Relaxed structures: InAs0.5Sb0.5/InSb on InAs0.5Sb0.5(001)

Each layer is strained to the substrate's lattice, and an alloy is one quasirandom cell.

Bulk InSb, strained in its (001) plane (InSb), relaxed in r2SCAN+rVV10:
{"group": "I-4m2", "cell": {"a": 4.46, "c": 6.764}, "sites": [["In", "2a", 0, 0, 0], ["Sb", "2d", 0, 0.5, 0.75]]}

A superlattice of the two layers (14 As, 48 In and 34 Sb atoms), relaxed in r2SCAN:
96
Lattice="8.9194 0 0 0 8.9194 0 0 0 39.1846" pbc="T T T"
In 8.832 4.43 0.809
In 4.461 -0.001 0.921
In 8.914 0.028 0.885
In 4.558 4.463 0.851
As 2.211 0.023 2.389
As 6.704 0.014 2.387
Sb 2.218 4.45 2.419
As 6.712 4.441 2.4
In 6.761 6.695 3.845
In 6.7 2.218 3.908
In 2.227 2.126 4.011
In 2.14 6.806 3.951
As 4.495 2.183 5.439
As 8.889 2.196 5.443
As 8.877 6.729 5.45
Sb 4.485 6.718 5.498
In 8.911 4.459 6.875
In 8.829 0.009 6.983
In 4.461 4.328 6.99
In 4.568 0.115 7.1
Sb 2.202 0.038 8.634
As 6.735 0.05 8.617
Sb 2.189 4.414 8.627
Sb 6.724 4.429 8.629
In 6.695 6.81 10.145
In 6.791 2.128 10.266
In 2.235 6.685 10.267
In 2.111 2.225 10.387
Sb 4.491 2.196 11.905
As 8.87 2.184 11.911
Sb 4.507 6.732 11.906
Sb 8.881 6.719 11.899
In 8.804 4.351 13.429
In 8.912 0.094 13.55
In 4.593 4.461 13.543
In 4.46 0.009 13.66
Sb 2.2 4.433 15.031
As 2.19 0.045 15.085
As 6.724 0.033 15.09
As 6.739 4.423 15.093
In 6.801 6.694 16.518
In 6.7 2.22 16.63
In 2.104 6.778 16.579
In 2.226 2.162 16.691
As 4.477 2.212 18.139
As 8.906 2.216 18.149
Sb 4.469 6.702 18.101
As 8.897 6.705 18.151
In 8.896 0.006 19.649
In 0 4.454 19.619
In 4.483 0.083 19.715
In 4.458 4.371 19.682
Sb 2.213 0.014 21.354
Sb 6.708 0.016 21.399
Sb 2.212 4.443 21.353
Sb 6.705 4.444 21.354
In 2.231 6.689 23.037
In 2.208 2.228 23.07
In 6.711 2.242 23.086
In 6.688 6.677 23.052
Sb 0.004 6.686 24.75
Sb 4.456 6.686 24.75
Sb 0.004 2.232 24.794
Sb 4.455 2.232 24.753
In 0.002 4.471 26.47
In 4.458 4.46 26.456
In 0 8.907 26.465
In 4.46 8.918 26.452
Sb 2.233 4.462 28.161
Sb 6.687 4.462 28.162
Sb 2.233 8.916 28.161
Sb 6.686 8.916 28.161
In 2.23 2.232 29.857
In 6.689 2.229 29.862
In 2.23 6.687 29.86
In 6.689 6.689 29.864
Sb 0.003 2.233 31.561
Sb 4.456 2.233 31.561
Sb 0.003 6.685 31.562
Sb 4.457 6.684 31.556
In 4.446 8.914 33.248
In 0.014 0 33.256
In 4.461 4.463 33.264
In 8.917 4.459 33.271
Sb 6.685 8.913 34.921
Sb 2.234 4.465 34.969
Sb 6.685 4.465 34.971
Sb 2.235 8.913 34.972
In 6.669 2.204 36.63
In 2.249 2.233 36.664
In 2.229 6.686 36.686
In 6.691 6.715 36.652
Sb 8.903 2.208 38.309
Sb 4.476 2.212 38.37
Sb 4.477 6.71 38.368
Sb 8.904 6.709 38.367
